Relaxed crystal structures

TiGaSi (Cmcm), relaxed in PBEsol:
{"group": "Cmcm", "cell": {"a": 3.631, "b": 13.47, "c": 3.602}, "sites": [["Ti", "4c", 0, 0.0917, 0.25], ["Ga", "4c", 0, 0.7527, 0.25], ["Si", "4c", 0, 0.4369, 0.25]]}

Ti2V (I4/mmm), relaxed in r2SCAN:
{"group": "I4/mmm", "cell": {"a": 3.152, "c": 9.993}, "sites": [["V", "2a", 0, 0, 0], ["Ti", "4e", 0, 0, 0.3387]]}

Ti2V (I4/mmm), relaxed in PBEsol:
{"group": "I4/mmm", "cell": {"a": 3.123, "c": 9.415}, "sites": [["V", "2a", 0, 0, 0], ["Ti", "4e", 0, 0, 0.3457]]}
